Relaxed crystal structures

LuPuO4 (P4/mmm), relaxed in r2SCAN:
{"group": "P4/mmm", "cell": {"a": 3.722, "c": 5.264}, "sites": [["Lu", "1a", 0, 0, 0], ["Pu", "1d", 0.5, 0.5, 0.5], ["O", "4i", 0, 0.5, 0.2576]]}

Pu2O3 (P-3m1), relaxed in r2SCAN:
{"group": "P-3m1", "cell": {"a": 3.823, "c": 5.904}, "sites": [["Pu", "2d", "1/3", "2/3", 0.2411], ["O", "2d", "1/3", "2/3", 0.6444], ["O", "1a", 0, 0, 0]]}

Rb2PuO4 (I4/mmm), relaxed in r2SCAN:
{"group": "I4/mmm", "cell": {"a": 4.339, "c": 13.778}, "sites": [["Pu", "2a", 0, 0, 0], ["Rb", "4e", 0, 0, 0.3496], ["O", "4c", 0, 0.5, 0], ["O", "4e", 0, 0, 0.1366]]}

Rb3Pu4O13 (I4/mmm), relaxed in r2SCAN:
{"group": "I4/mmm", "cell": {"a": 4.264, "c": 34.436}, "sites": [["Rb", "2b", 0, 0, 0.5], ["Rb", "4e", 0, 0, 0.3719], ["Pu", "4e", 0, 0, 0.0629], ["Pu", "4e", 0, 0, 0.1891], ["O", "2a", 0, 0, 0], ["O", "4e", 0, 0, 0.1332], ["O", "4e", 0, 0, 0.2399], ["O", "8g", 0, 0.5, 0.0642], ["O", "8g", 0, 0.5, 0.1859]]}

PuNb2O6 (Pmc21), relaxed in r2SCAN:
{"group": "Pmc2_1", "cell": {"a": 7.958, "b": 5.544, "c": 5.54}, "sites": [["Pu", "2a", 0, 0.7519, 0.025], ["Nb", "4c", 0.2636, 0.7516, 0.5048], ["O", "2a", 0, 0.8131, 0.4934], ["O", "2b", 0.5, 0.6965, 0.5116], ["O", "4c", 0.194, 0.479, 0.2743], ["O", "4c", 0.2548, 0.028, 0.7252]]}

PuMo2O7 (Cmc21), relaxed in r2SCAN:
{"group": "Cmc2_1", "cell": {"a": 17.827, "b": 5.343, "c": 5.368}, "sites": [["Pu", "4a", 0, 0.7547, 0.02], ["Mo", "8b", 0.1281, 0.748, 0.4916], ["O", "4a", 0, 0.8157, 0.4832], ["O", "8b", 0.2196, 0.687, 0.5051], ["O", "8b", 0.0891, 0.4731, 0.2697], ["O", "8b", 0.1154, 0.0337, 0.7091]]}

PuW2O7 (Cmc21), relaxed in r2SCAN:
{"group": "Cmc2_1", "cell": {"a": 17.126, "b": 5.431, "c": 5.41}, "sites": [["Pu", "4a", 0, 0.7593, 0.015], ["W", "8b", 0.1293, 0.748, 0.5035], ["O", "4a", 0, 0.7979, 0.4973], ["O", "8b", 0.2267, 0.7012, 0.5048], ["O", "8b", 0.0951, 0.4882, 0.2648], ["O", "8b", 0.1148, 0.0128, 0.7401]]}

PuV2O7 (Cmc21), relaxed in r2SCAN:
{"group": "Cmc2_1", "cell": {"a": 18.473, "b": 5.056, "c": 5.101}, "sites": [["Pu", "4a", 0, 0.7483, 0.02], ["V", "8b", 0.1272, 0.7515, 0.4965], ["O", "4a", 0, 0.8161, 0.4815], ["O", "8b", 0.2097, 0.6898, 0.513], ["O", "8b", 0.0877, 0.4644, 0.2751], ["O", "8b", 0.1118, 0.0535, 0.6834]]}

Cr2PuO7 (Cmc21), relaxed in r2SCAN:
{"group": "Cmc2_1", "cell": {"a": 18.24, "b": 5.066, "c": 5.066}, "sites": [["Pu", "4a", 0, 0.7529, 0.02], ["Cr", "8b", 0.1246, 0.7483, 0.5104], ["O", "4a", 0, 0.7826, 0.5116], ["O", "8b", 0.2084, 0.7139, 0.5189], ["O", "8b", 0.0905, 0.4704, 0.2902], ["O", "8b", 0.1029, 0.0392, 0.7215]]}

PuTc2O7 (Cmc21), relaxed in r2SCAN:
{"group": "Cmc2_1", "cell": {"a": 18.399, "b": 5.27, "c": 5.226}, "sites": [["Pu", "4a", 0, 0.7475, 0.02], ["Tc", "8b", 0.126, 0.7468, 0.4901], ["O", "4a", 0, 0.8189, 0.4844], ["O", "8b", 0.2132, 0.6905, 0.5223], ["O", "8b", 0.0846, 0.4597, 0.2829], ["O", "8b", 0.1124, 0.0761, 0.6639]]}
